Relaxed point defects in BaTi6O13 (P-1)

Each is one defect in a periodic cell, named by the atoms that it adds and removes. Nearby atoms may have rearranged, and its site needn't be the most stable one. Unless it was free, the lattice is the bulk crystal's, which may come from another functional.

Sc in place of one Ti atom (Ba6O78ScTi35, charge +1), loosely relaxed in r2SCAN:
120
Lattice="-4.865 1.95 9.3231 -6.4696 4.5914 -9.3515 -11.1079 -6.6415 -0.0006" pbc="T T T"
Ba -15.758 -1.594 -8.183
O -13.574 0.196 -8.059
Ti -8.516 2.625 -7.041
Ti -13.082 1.856 -6.765
O -7.729 4.293 -5.996
O -12.015 0.509 -5.939
O -14.731 1.444 -5.875
O -7.289 1.481 -5.863
O -14.093 -1.326 -5.759
O -9.941 2.396 -5.761
O -5.096 3.449 -5.819
O -16.803 -0.421 -5.662
O -9.352 -0.393 -5.617
Ti -14.457 -2.845 -4.674
Ti -17.476 -2.12 -4.733
Ti -14.99 -0.011 -4.653
Ti -7.542 0.018 -4.663
Ti -10.573 0.771 -4.717
Ti -10.9 3.735 -4.72
O -15.686 -1.669 -3.774
O -11.521 2.114 -3.694
O -4.051 2.187 -3.657
O -18.308 -0.753 -3.647
O -10.972 -0.739 -3.636
O -16.294 1.12 -3.572
O -8.871 1.092 -3.535
O -9.445 3.889 -3.513
O -13.054 -2.584 -3.437
O -13.664 0.253 -3.382
O -6.229 0.307 -3.357
O -6.75 3.159 -3.43
Sc -20.06 -0.928 -2.663
Ti -11.97 -3.945 -2.612
Ti -8.437 2.599 -2.593
Ti -12.885 1.946 -2.332
Ti -5.434 1.991 -2.327
Ti -12.692 -1.036 -2.197
Ti -5.239 -0.99 -2.196
O -19.55 0.625 -1.435
O -12.069 0.552 -1.381
O -4.582 0.592 -1.389
O -10.779 -4.769 -1.304
O -11.493 -2.249 -1.308
O -14.597 1.821 -1.33
O -7.134 1.909 -1.268
O -12.259 3.352 -1.263
O -16 -3.276 -1.219
O -8.515 -3.197 -1.191
Ba -16.71 -0.452 -1.234
Ba -9.282 -0.541 -1.204
O -13.237 -4.125 -1.101
O -9.606 2.279 -1.062
O -17.069 2.456 -1.137
O -8.293 4.391 -1.11
O -14.064 -1.379 -1.046
O -6.571 -1.339 -1.021
O -9.712 4.855 -0.925
Ti -14.503 -3.085 -0.201
Ti -7.003 -3.065 -0.192
Ti -10.856 3.314 -0.099
Ti -15.408 2.989 0.142
Ti -11.582 -3.591 0.169
Ti -7.976 2.757 0.305
O -12 -5.305 1.013
O -15.862 1.284 0.988
O -12.851 -2.564 1.086
O -5.354 -2.526 1.083
O -8.378 1.175 1.142
O -13.902 3.224 1.129
O -10.073 -3.396 1.177
Ba -13.232 0.358 1.199
Ba -5.641 0.38 1.201
O -6.444 3.194 1.171
O -9.2 3.84 1.224
O -11.606 4.675 1.223
O -14.58 -4.434 1.301
O -15.313 -1.908 1.276
O -7.822 -1.875 1.3
O -17.867 -0.651 1.314
O -11.027 2.07 1.304
O -10.405 -0.657 1.389
O -2.881 -0.576 1.359
Ti -17.227 0.92 2.142
Ti -2.244 1.008 2.172
Ti -17.033 -2.051 2.263
Ti -9.5 -2.048 2.289
Ti -9.836 0.861 2.304
Ti -14.122 -2.769 2.586
Ti -10.464 3.848 2.618
O -16.266 -0.367 3.319
O -13.009 -4.105 3.423
O -15.794 -3.171 3.438
O -8.8 -0.362 3.401
O -13.611 -1.223 3.512
O -6.122 -1.174 3.505
O -9.465 2.462 3.489
O -18.446 -2.261 3.601
O -10.932 -2.207 3.625
O -11.501 0.646 3.594
O -4.013 0.698 3.602
O -6.776 1.599 3.714
Ti -11.484 -3.792 4.549
Ti -14.934 -0.113 4.6
Ti -7.418 -0.062 4.642
Ti -4.994 2.02 4.635
Ti -7.984 2.777 4.642
Ti -11.935 -0.898 4.717
O -13.1 0.305 5.579
O -5.604 0.345 5.584
O -12.5 -2.497 5.655
O -8.333 1.238 5.727
O -17.399 -3.519 5.789
O -15.214 -1.509 5.828
O -7.674 -1.514 5.842
O -14.799 -4.192 5.867
O -10.443 -0.592 5.895
Ti -9.335 -1.92 6.708
Ti -13.914 -2.639 7.036
O -8.866 -0.252 8.007
Ba -6.696 1.502 8.108

Sc in place of one Ti atom (Ba6O78ScTi35, charge +3), loosely relaxed in r2SCAN:
120
Lattice="-4.865 1.95 9.3231 -6.4696 4.5914 -9.3515 -11.1079 -6.6415 -0.0006" pbc="T T T"
Ba -15.782 -1.454 -8.038
O -13.559 0.197 -8.042
Ti -8.547 2.611 -7.032
Ti -13.071 1.844 -6.784
O -7.717 4.292 -5.979
O -12.011 0.507 -5.932
O -14.721 1.443 -5.882
O -7.274 1.487 -5.852
O -5.061 3.455 -5.855
O -14.063 -1.323 -5.752
O -16.756 -0.41 -5.701
O -9.952 2.383 -5.733
O -9.354 -0.417 -5.606
Ti -14.426 -2.834 -4.678
Ti -17.429 -2.151 -4.745
Ti -7.534 -0.004 -4.666
Ti -10.607 0.773 -4.685
Ti -10.962 3.71 -4.748
Ti -14.957 0.001 -4.635
O -15.666 -1.676 -3.79
O -18.197 -0.744 -3.692
O -11.54 2.099 -3.693
O -4.059 2.183 -3.66
O -10.97 -0.754 -3.62
O -16.269 1.12 -3.593
O -8.88 1.062 -3.521
O -6.756 3.146 -3.473
O -9.518 3.85 -3.468
O -13.039 -2.578 -3.431
O -13.651 0.242 -3.357
O -6.238 0.309 -3.358
Sc -19.994 -0.988 -3.016
Ti -12.075 -3.965 -2.56
Ti -8.428 2.567 -2.631
Ti -12.899 1.955 -2.308
Ti -5.431 1.972 -2.332
Ti -12.671 -1.023 -2.175
Ti -5.258 -1.012 -2.195
O -12.049 0.566 -1.359
O -4.611 0.575 -1.384
O -10.799 -4.814 -1.321
O -11.493 -2.276 -1.295
O -19.495 0.264 -1.305
O -14.593 1.817 -1.325
O -7.167 1.937 -1.279
O -12.28 3.379 -1.286
O -8.495 -3.427 -1.177
O -15.999 -3.305 -1.208
Ba -9.28 -0.576 -1.187
Ba -16.634 -0.48 -1.242
O -7.916 4.59 -1.216
O -13.255 -4.149 -1.083
O -17.069 2.411 -1.133
O -9.606 2.477 -1.097
O -14.038 -1.409 -1.029
O -6.615 -1.383 -1.05
O -20.084 -1.046 -0.919
Ti -14.536 -3.087 -0.164
Ti -6.998 -3.099 -0.205
Ti -10.973 3.2 -0.006
Ti -11.594 -3.585 0.188
Ti -15.41 2.963 0.155
Ti -8.017 2.812 0.267
O -12.003 -5.309 1.02
O -15.852 1.271 0.998
O -9.361 3.931 1.014
O -12.853 -2.583 1.116
O -5.353 -2.531 1.073
O -8.437 1.239 1.098
O -13.909 3.206 1.144
O -10.077 -3.383 1.171
Ba -13.252 0.298 1.206
Ba -5.681 0.406 1.198
O -6.499 3.208 1.182
O -11.668 4.647 1.212
O -14.584 -4.447 1.33
O -15.313 -1.929 1.287
O -7.823 -1.884 1.279
O -17.867 -0.654 1.33
O -11.121 2.002 1.319
O -10.396 -0.66 1.381
O -2.905 -0.584 1.39
Ti -17.22 0.907 2.147
Ti -2.234 0.992 2.184
Ti -17.046 -2.058 2.258
Ti -9.475 -2.048 2.281
Ti -9.832 0.823 2.323
Ti -14.125 -2.811 2.618
Ti -10.49 3.875 2.615
O -16.256 -0.38 3.328
O -8.796 -0.358 3.38
O -9.443 2.513 3.398
O -13.002 -4.131 3.454
O -15.801 -3.183 3.456
O -6.129 -1.168 3.496
O -18.444 -2.265 3.609
O -10.932 -2.187 3.622
O -13.617 -1.257 3.551
O -11.487 0.625 3.626
O -3.994 0.703 3.667
O -6.779 1.604 3.71
Ti -11.411 -3.783 4.495
Ti -14.925 -0.075 4.567
Ti -5.057 2.015 4.624
Ti -8.005 2.79 4.633
Ti -7.429 -0.063 4.674
Ti -11.957 -0.927 4.753
O -13.098 0.289 5.604
O -5.648 0.333 5.582
O -12.515 -2.571 5.698
O -8.372 1.24 5.703
O -7.683 -1.521 5.842
O -6.317 3.113 5.795
O -14.826 -4.197 5.897
O -15.211 -1.512 5.865
O -10.454 -0.613 5.9
Ti -9.345 -1.926 6.717
Ti -14.097 -2.591 6.876
O -8.891 -0.267 7.999
Ba -6.708 1.472 8.133

Sc in place of one Ti atom (Ba6O78ScTi35, charge +2, atomic moments summing to 0.8 μB), loosely relaxed in r2SCAN:
120
Lattice="-4.865 1.95 9.3231 -6.4696 4.5914 -9.3515 -11.1079 -6.6415 -0.0006" pbc="T T T"
Ba -15.761 -1.506 -8.126
O -13.567 0.202 -8.056
Ti -8.525 2.626 -7.032
Ti -13.075 1.857 -6.77
O -7.718 4.294 -5.993
O -12.015 0.504 -5.944
O -14.721 1.441 -5.876
O -7.279 1.479 -5.858
O -14.082 -1.325 -5.761
O -5.083 3.458 -5.83
O -16.782 -0.415 -5.688
O -9.926 2.402 -5.738
O -9.35 -0.4 -5.617
Ti -14.437 -2.841 -4.678
Ti -17.461 -2.122 -4.734
Ti -7.534 -0.012 -4.677
Ti -10.595 0.752 -4.728
Ti -10.901 3.732 -4.707
Ti -14.971 -0.006 -4.641
O -15.68 -1.667 -3.782
O -18.252 -0.74 -3.658
O -11.506 2.108 -3.688
O -4.062 2.191 -3.668
O -10.973 -0.742 -3.636
O -16.276 1.13 -3.583
O -8.876 1.052 -3.536
O -13.051 -2.577 -3.434
O -13.652 0.258 -3.377
O -6.238 0.313 -3.359
O -6.768 3.164 -3.445
O -9.451 3.902 -3.449
Sc -20.034 -0.857 -2.805
Ti -11.985 -3.947 -2.609
Ti -8.439 2.536 -2.647
Ti -12.875 1.95 -2.324
Ti -5.428 1.995 -2.337
Ti -12.685 -1.03 -2.186
Ti -5.236 -0.987 -2.192
O -19.6 0.594 -1.449
O -12.057 0.558 -1.371
O -4.593 0.608 -1.395
O -10.792 -4.772 -1.306
O -11.495 -2.245 -1.301
O -14.584 1.83 -1.328
O -7.162 1.942 -1.285
O -12.237 3.369 -1.272
O -16.018 -3.267 -1.223
O -8.511 -3.202 -1.177
Ba -9.277 -0.559 -1.189
Ba -16.672 -0.428 -1.239
O -13.244 -4.123 -1.098
O -9.583 2.357 -1.064
O -17.064 2.455 -1.139
O -14.064 -1.385 -1.047
O -6.573 -1.336 -1.023
O -8.326 4.551 -1.044
O -9.64 4.887 -0.981
Ti -14.519 -3.085 -0.202
Ti -6.984 -3.062 -0.193
Ti -10.913 3.24 -0.019
Ti -15.398 2.988 0.144
Ti -11.597 -3.581 0.17
Ti -8.009 2.693 0.324
O -11.996 -5.306 1.012
O -15.857 1.288 0.989
O -12.86 -2.565 1.092
O -5.347 -2.526 1.083
O -8.385 1.137 1.147
O -13.892 3.223 1.135
O -10.077 -3.393 1.172
Ba -13.269 0.327 1.195
Ba -5.623 0.374 1.191
O -6.472 3.187 1.156
O -9.248 3.827 1.176
O -11.597 4.662 1.217
O -14.58 -4.439 1.31
O -15.323 -1.918 1.273
O -7.815 -1.873 1.303
O -17.877 -0.655 1.299
O -11.074 2.018 1.31
O -10.407 -0.668 1.394
O -2.879 -0.579 1.371
Ti -17.227 0.909 2.132
Ti -17.044 -2.064 2.242
Ti -2.235 1.006 2.173
Ti -9.485 -2.064 2.286
Ti -9.849 0.812 2.345
Ti -14.131 -2.784 2.59
Ti -10.461 3.856 2.649
O -16.269 -0.371 3.314
O -13.002 -4.107 3.429
O -15.812 -3.175 3.427
O -8.798 -0.373 3.41
O -13.616 -1.238 3.524
O -6.106 -1.173 3.514
O -9.458 2.463 3.463
O -18.45 -2.263 3.596
O -10.927 -2.196 3.622
O -11.497 0.629 3.596
O -3.997 0.696 3.628
O -6.779 1.597 3.707
Ti -11.445 -3.787 4.514
Ti -14.939 -0.127 4.593
Ti -5.013 2.022 4.621
Ti -7.984 2.78 4.644
Ti -11.947 -0.925 4.749
Ti -7.407 -0.063 4.653
O -13.099 0.298 5.586
O -5.609 0.351 5.594
O -12.498 -2.515 5.666
O -8.338 1.238 5.716
O -14.82 -4.151 5.843
O -17.411 -3.519 5.786
O -15.22 -1.503 5.84
O -7.662 -1.515 5.845
O -10.442 -0.59 5.899
Ti -9.325 -1.907 6.711
Ti -13.935 -2.612 7.049
O -8.865 -0.249 8.003
Ba -6.711 1.494 8.127

Sc in place of one Ti atom (Ba6O78ScTi35, atomic moments summing to 0.8 μB), loosely relaxed in r2SCAN:
120
Lattice="-4.865 1.95 9.3231 -6.4696 4.5914 -9.3515 -11.1079 -6.6415 -0.0006" pbc="T T T"
Ba -15.813 -1.628 -8.164
O -13.582 0.199 -8.05
Ti -8.543 2.609 -7.042
Ti -13.071 1.907 -6.8
O -7.799 4.273 -5.994
O -12.064 0.532 -5.898
O -7.29 1.465 -5.852
O -14.07 -1.425 -5.82
O -5.131 3.415 -5.819
O -9.944 2.389 -5.712
O -16.813 -0.528 -5.559
O -9.374 -0.391 -5.608
Ti -14.469 -2.886 -4.766
Ti -17.611 -2.188 -4.703
Sc -14.934 0.11 -4.673
Ti -10.584 0.77 -4.701
Ti -10.867 3.75 -4.67
Ti -7.558 0.013 -4.63
O -15.805 -1.681 -3.821
O -4.031 2.155 -3.664
O -18.45 -0.801 -3.621
O -10.945 -0.764 -3.61
O -11.484 2.136 -3.645
O -16.392 1.13 -3.507
O -8.86 1.103 -3.526
O -6.709 3.043 -3.503
O -9.411 4 -3.451
O -13.101 -2.585 -3.427
O -6.201 0.268 -3.382
O -13.544 0.263 -3.266
Ti -12.005 -3.921 -2.613
Ti -8.37 2.638 -2.581
Ti -12.877 1.872 -2.314
Ti -5.426 1.933 -2.334
Ti -20.176 -1.096 -2.21
Ti -12.666 -1.031 -2.169
Ti -5.213 -1.031 -2.198
O -19.548 0.486 -1.4
O -4.583 0.555 -1.383
O -10.786 -4.812 -1.313
O -11.461 -2.297 -1.309
O -12.004 0.524 -1.313
O -14.608 1.793 -1.309
O -7.134 1.817 -1.308
O -7.853 4.339 -1.321
O -15.981 -3.312 -1.238
O -8.525 -3.309 -1.207
Ba -16.738 -0.494 -1.215
Ba -9.246 -0.513 -1.209
O -12.363 3.29 -1.195
O -13.233 -4.141 -1.093
O -6.586 -1.376 -1.069
O -17.078 2.437 -1.114
O -9.602 2.469 -1.098
O -10.432 5.205 -1.052
O -14.053 -1.394 -1.029
Ti -14.498 -3.088 -0.205
Ti -7.027 -3.072 -0.206
Ti -10.889 3.514 -0.194
Ti -11.561 -3.608 0.172
Ti -15.429 2.943 0.162
Ti -7.944 3.025 0.181
O -12.002 -5.32 1.029
O -15.872 1.285 1.028
O -8.375 1.316 1.017
O -12.828 -2.576 1.084
O -5.355 -2.515 1.063
O -9.212 4.047 1.088
O -10.074 -3.392 1.199
O -7.824 -1.845 1.23
Ba -13.193 0.402 1.208
Ba -5.713 0.449 1.191
O -13.934 3.19 1.167
O -6.433 3.235 1.17
O -14.586 -4.436 1.299
O -15.284 -1.915 1.287
O -17.836 -0.661 1.32
O -10.385 -0.599 1.349
O -10.961 2.182 1.304
O -11.687 4.693 1.281
O -2.913 -0.593 1.359
Ti -17.269 0.919 2.171
Ti -9.736 0.958 2.167
Ti -2.277 0.991 2.159
Ti -16.97 -2.037 2.277
Ti -9.516 -1.996 2.285
Ti -14.07 -2.78 2.588
Ti -10.503 3.812 2.584
O -16.24 -0.368 3.337
O -8.762 -0.302 3.348
O -12.986 -4.123 3.417
O -8.252 -2.984 3.409
O -9.397 2.498 3.422
O -15.74 -3.183 3.47
O -13.588 -1.224 3.503
O -6.094 -1.155 3.501
O -18.409 -2.27 3.605
O -10.94 -2.246 3.632
O -11.501 0.652 3.58
O -4.007 0.694 3.605
O -6.73 1.593 3.728
Ti -11.862 -0.868 4.628
Ti -14.903 -0.123 4.621
Ti -7.411 -0.094 4.623
Ti -11.604 -3.818 4.739
Ti -4.931 2.003 4.675
Ti -7.955 2.746 4.655
O -13.093 0.286 5.567
O -5.605 0.328 5.591
O -12.549 -2.508 5.675
O -8.326 1.224 5.718
O -17.35 -3.531 5.795
O -15.204 -1.58 5.823
O -7.681 -1.558 5.825
O -10.434 -0.616 5.876
O -14.696 -4.398 5.962
Ti -9.329 -1.931 6.735
Ti -13.974 -2.731 7.02
O -8.869 -0.285 7.992
Ba -6.634 1.482 8.107

Pd in place of one Ti atom (Ba6O78PdTi35, charge -2, atomic moments summing to 1.9 μB), loosely relaxed in r2SCAN:
120
Lattice="-4.865 1.95 9.3231 -6.4696 4.5914 -9.3515 -11.1079 -6.6415 -0.0006" pbc="T T T"
Ba -15.816 -1.586 -8.118
O -13.588 0.208 -8.032
Ti -8.528 2.636 -7.032
Ti -13.119 1.871 -6.741
O -7.802 4.257 -5.989
O -14.02 -1.493 -5.889
O -12.017 0.516 -5.914
O -7.277 1.464 -5.858
O -5.121 3.423 -5.832
O -16.971 -0.5 -5.697
O -9.934 2.393 -5.71
O -9.358 -0.394 -5.611
Ti -14.515 -2.791 -4.68
Ti -17.552 -2.136 -4.699
Pd -15.094 -0.032 -4.664
Ti -7.541 0.005 -4.65
Ti -10.57 0.778 -4.706
Ti -10.882 3.744 -4.673
O -15.809 -1.846 -3.691
O -18.444 -0.798 -3.626
O -10.928 -0.761 -3.61
O -11.471 2.138 -3.647
O -4.023 2.124 -3.645
O -8.858 1.103 -3.527
O -16.476 1.173 -3.466
O -6.722 3.029 -3.514
O -13.054 -2.59 -3.433
O -6.197 0.263 -3.379
O -9.416 4.002 -3.448
O -13.5 0.276 -3.29
Ti -11.977 -3.928 -2.603
Ti -8.362 2.641 -2.6
Ti -12.902 1.847 -2.345
Ti -5.433 1.936 -2.343
Ti -20.168 -1.097 -2.207
Ti -12.67 -1.015 -2.207
Ti -5.202 -1.027 -2.198
O -19.536 0.484 -1.398
O -4.586 0.553 -1.378
O -10.768 -4.804 -1.31
O -11.442 -2.291 -1.304
Ba -16.716 -0.519 -1.273
O -12.003 0.518 -1.311
O -14.612 1.782 -1.317
O -7.143 1.808 -1.308
O -7.849 4.336 -1.325
O -15.992 -3.349 -1.197
O -8.504 -3.31 -1.204
Ba -9.25 -0.505 -1.21
O -12.358 3.283 -1.196
O -13.225 -4.137 -1.097
O -6.584 -1.362 -1.061
O -17.078 2.454 -1.099
O -9.603 2.468 -1.099
O -10.429 5.212 -1.054
O -14.054 -1.402 -1.046
Ti -14.495 -3.083 -0.206
Ti -7.011 -3.056 -0.187
Ti -10.896 3.508 -0.205
Ti -11.551 -3.583 0.16
Ti -15.439 2.96 0.181
Ti -7.949 3.008 0.174
O -12.007 -5.309 1.021
O -15.871 1.282 1.02
O -8.384 1.309 1.019
O -12.832 -2.569 1.084
O -5.356 -2.514 1.073
O -9.204 4.046 1.085
O -10.067 -3.368 1.187
Ba -13.198 0.408 1.196
Ba -5.713 0.429 1.198
O -13.934 3.203 1.174
O -6.449 3.22 1.183
O -14.587 -4.444 1.298
O -15.298 -1.926 1.276
O -7.817 -1.838 1.255
O -17.815 -0.673 1.289
O -10.388 -0.593 1.35
O -10.971 2.183 1.299
O -11.683 4.703 1.274
O -2.911 -0.584 1.353
Ti -17.277 0.909 2.173
Ti -9.759 0.954 2.169
Ti -2.263 1.001 2.167
Ti -17.011 -2.041 2.295
Ti -9.498 -1.998 2.311
Ti -14.091 -2.769 2.582
Ti -10.486 3.834 2.575
O -16.231 -0.372 3.329
O -13.045 -4.108 3.422
O -8.77 -0.289 3.353
O -9.397 2.508 3.418
O -15.753 -3.181 3.473
O -8.26 -2.954 3.452
O -13.598 -1.211 3.49
O -6.088 -1.16 3.515
O -18.409 -2.272 3.622
O -10.951 -2.227 3.62
O -11.506 0.649 3.588
O -4.016 0.69 3.604
O -6.719 1.589 3.729
Ti -11.535 -3.865 4.638
Ti -14.903 -0.122 4.615
Ti -7.418 -0.068 4.636
Ti -7.942 2.801 4.627
Ti -11.884 -0.905 4.675
Ti -4.923 2.004 4.676
O -12.569 -2.497 5.647
O -13.095 0.291 5.574
O -5.6 0.334 5.601
O -8.319 1.233 5.716
O -17.334 -3.533 5.802
O -15.186 -1.575 5.822
O -7.673 -1.533 5.839
O -10.438 -0.609 5.881
O -14.69 -4.4 5.966
Ti -9.323 -1.945 6.736
Ti -13.926 -2.729 6.995
O -8.865 -0.275 8.004
Ba -6.632 1.483 8.1

Pd in place of one Ti atom (Ba6O78PdTi35), loosely relaxed in r2SCAN:
120
Lattice="-4.865 1.95 9.3231 -6.4696 4.5914 -9.3515 -11.1079 -6.6415 -0.0006" pbc="T T T"
Ba -15.81 -1.583 -8.139
O -13.588 0.23 -8.038
Ti -8.512 2.626 -7.041
Pd -13.133 1.776 -6.862
O -7.754 4.289 -5.999
O -11.975 0.473 -5.88
O -7.258 1.476 -5.861
O -5.099 3.439 -5.838
O -14.106 -1.329 -5.746
O -9.924 2.398 -5.714
O -16.836 -0.432 -5.625
O -9.333 -0.401 -5.602
Ti -14.503 -2.883 -4.661
Ti -17.516 -2.104 -4.723
Ti -15.014 -0.028 -4.665
Ti -7.534 0.024 -4.663
Ti -10.552 0.789 -4.699
Ti -10.913 3.732 -4.718
O -15.709 -1.697 -3.76
O -11.497 2.12 -3.656
O -4.027 2.155 -3.66
O -18.431 -0.791 -3.637
O -10.929 -0.761 -3.61
O -16.337 1.076 -3.545
O -8.834 1.116 -3.536
O -6.686 3.081 -3.515
O -9.429 4.004 -3.458
O -13.046 -2.605 -3.449
O -13.673 0.23 -3.382
O -6.182 0.265 -3.386
Ti -11.964 -3.948 -2.608
Ti -8.352 2.679 -2.637
Ti -12.912 1.893 -2.351
Ti -5.447 1.936 -2.33
Ti -20.189 -1.101 -2.222
Ti -12.7 -1.064 -2.203
Ti -5.165 -1.01 -2.232
O -19.548 0.479 -1.399
O -12.065 0.513 -1.389
O -4.573 0.555 -1.384
O -10.764 -4.796 -1.307
O -11.483 -2.274 -1.324
O -14.626 1.773 -1.326
O -7.137 1.817 -1.321
O -7.86 4.336 -1.343
O -15.992 -3.335 -1.215
O -8.509 -3.297 -1.209
Ba -16.741 -0.539 -1.231
Ba -9.271 -0.473 -1.235
O -12.37 3.264 -1.221
O -13.23 -4.142 -1.107
O -14.064 -1.408 -1.051
O -6.581 -1.348 -1.091
O -17.09 2.43 -1.132
O -9.605 2.462 -1.117
O -10.443 5.199 -1.065
Ti -6.995 -3.002 -0.263
Ti -14.502 -3.113 -0.201
Ti -10.877 3.495 -0.214
Ti -15.397 2.948 0.148
Ti -7.947 2.995 0.148
Ti -11.568 -3.599 0.174
O -12.009 -5.302 1.023
O -15.868 1.277 1.019
O -8.384 1.302 1.012
O -12.845 -2.57 1.079
O -5.325 -2.492 1.058
O -9.216 4.035 1.059
O -10.082 -3.366 1.184
Ba -13.185 0.387 1.196
Ba -5.725 0.39 1.207
O -13.918 3.191 1.166
O -6.456 3.237 1.162
O -14.594 -4.44 1.295
O -15.308 -1.917 1.284
O -7.841 -1.832 1.253
O -10.965 2.167 1.286
O -11.675 4.692 1.271
O -17.86 -0.639 1.358
O -10.387 -0.616 1.353
O -2.897 -0.589 1.36
Ti -17.185 0.887 2.216
Ti -9.75 0.961 2.165
Ti -2.273 0.993 2.17
Ti -17.02 -2.059 2.296
Ti -9.549 -1.996 2.326
Ti -14.109 -2.763 2.582
Ti -10.466 3.842 2.565
O -16.236 -0.365 3.343
O -8.78 -0.333 3.35
O -13.026 -4.108 3.419
O -9.394 2.499 3.408
O -15.767 -3.183 3.47
O -8.333 -3.131 3.519
O -13.59 -1.225 3.509
O -6.111 -1.162 3.531
O -18.418 -2.257 3.617
O -10.947 -2.227 3.626
O -11.499 0.648 3.59
O -4.014 0.69 3.59
O -6.742 1.587 3.717
Ti -11.576 -3.856 4.643
Ti -14.879 -0.106 4.647
Ti -7.408 -0.124 4.594
Ti -7.944 2.738 4.645
Ti -11.89 -0.884 4.669
Ti -4.925 1.993 4.676
O -13.09 0.286 5.586
O -5.614 0.33 5.576
O -12.514 -2.508 5.679
O -8.338 1.229 5.719
O -17.345 -3.542 5.793
O -15.175 -1.58 5.824
O -7.702 -1.543 5.842
O -10.427 -0.625 5.877
O -14.691 -4.392 5.954
Ti -9.358 -1.972 6.715
Ti -13.923 -2.732 7.004
O -8.87 -0.289 8.022
Ba -6.631 1.479 8.107

Pd in place of one Ti atom (Ba6O78PdTi35, charge +2, atomic moments summing to 1.7 μB), loosely relaxed in r2SCAN:
120
Lattice="-4.865 1.95 9.3231 -6.4696 4.5914 -9.3515 -11.1079 -6.6415 -0.0006" pbc="T T T"
Ba -15.782 -1.539 -8.123
O -13.569 0.195 -8.026
Ti -8.53 2.632 -7.037
Ti -13.095 1.844 -6.742
O -7.744 4.286 -5.995
O -12.009 0.512 -5.913
O -14.753 1.437 -5.856
O -7.244 1.49 -5.867
O -5.106 3.446 -5.826
O -14.122 -1.32 -5.735
O -9.918 2.398 -5.714
O -16.861 -0.433 -5.582
O -9.345 -0.402 -5.61
Ti -14.486 -2.839 -4.661
Ti -17.509 -2.118 -4.739
Ti -7.53 0.02 -4.651
Ti -10.557 0.764 -4.698
Ti -10.914 3.724 -4.696
Ti -15.028 -0.012 -4.632
O -15.711 -1.687 -3.748
O -11.506 2.115 -3.672
O -4.025 2.162 -3.652
O -18.466 -0.77 -3.601
O -10.943 -0.756 -3.618
O -16.337 1.091 -3.535
O -8.848 1.093 -3.54
O -6.695 3.109 -3.479
O -9.407 3.939 -3.493
O -13.043 -2.592 -3.441
O -13.674 0.24 -3.373
O -6.2 0.288 -3.371
Ti -11.976 -3.944 -2.606
Ti -8.347 2.61 -2.621
Pd -20.065 -1.083 -2.4
Ti -12.917 1.901 -2.348
Ti -5.405 1.948 -2.323
Ti -12.684 -1.053 -2.193
Ti -5.225 -1.021 -2.189
O -19.528 0.501 -1.377
O -12.057 0.535 -1.385
O -4.576 0.56 -1.38
O -7.852 4.329 -1.374
O -10.768 -4.799 -1.309
O -11.479 -2.273 -1.318
O -14.605 1.803 -1.324
O -7.137 1.831 -1.293
O -12.335 3.32 -1.258
O -15.999 -3.321 -1.2
O -8.504 -3.315 -1.157
Ba -16.709 -0.492 -1.212
Ba -9.258 -0.538 -1.212
O -10.425 5.185 -1.201
O -13.229 -4.136 -1.101
O -17.077 2.436 -1.114
O -9.591 2.453 -1.113
O -14.052 -1.401 -1.042
O -6.584 -1.367 -1.032
Ti -14.502 -3.094 -0.196
Ti -6.988 -3.066 -0.171
Ti -10.899 3.38 -0.155
Ti -11.582 -3.603 0.18
Ti -7.954 2.873 0.223
Ti -15.408 2.98 0.16
O -12.007 -5.301 1.031
O -15.855 1.279 1.009
O -9.237 4.058 0.964
O -12.841 -2.57 1.088
O -5.356 -2.536 1.097
O -8.392 1.265 1.062
O -10.077 -3.383 1.191
Ba -13.215 0.373 1.193
Ba -5.682 0.398 1.203
O -13.909 3.208 1.156
O -6.472 3.226 1.186
O -11.65 4.693 1.228
O -14.587 -4.436 1.307
O -15.308 -1.918 1.289
O -7.821 -1.881 1.313
O -10.98 2.143 1.29
O -17.86 -0.647 1.351
O -10.385 -0.632 1.378
O -2.902 -0.58 1.374
Ti -17.215 0.926 2.161
Ti -9.779 0.902 2.244
Ti -2.266 1.007 2.18
Ti -17.016 -2.027 2.297
Ti -9.509 -2.034 2.301
Ti -14.112 -2.763 2.588
Ti -10.485 3.859 2.569
O -16.249 -0.371 3.344
O -13.03 -4.106 3.436
O -8.775 -0.333 3.372
O -9.38 2.528 3.379
O -15.762 -3.181 3.483
O -13.591 -1.218 3.512
O -6.113 -1.184 3.525
O -18.424 -2.247 3.622
O -10.943 -2.227 3.639
O -11.48 0.658 3.59
O -4.019 0.691 3.607
O -6.721 1.59 3.723
Ti -11.571 -3.783 4.618
Ti -14.905 -0.12 4.613
Ti -4.982 1.982 4.629
Ti -7.949 2.79 4.633
Ti -11.896 -0.871 4.68
Ti -7.43 -0.083 4.657
O -13.08 0.304 5.583
O -5.602 0.33 5.604
O -12.516 -2.489 5.685
O -8.335 1.243 5.7
O -17.346 -3.535 5.788
O -15.167 -1.575 5.837
O -7.701 -1.542 5.831
O -10.433 -0.608 5.89
O -14.671 -4.369 5.965
Ti -9.358 -1.948 6.731
Ti -13.936 -2.677 7.02
O -8.873 -0.275 8.008
Ba -6.683 1.514 8.123
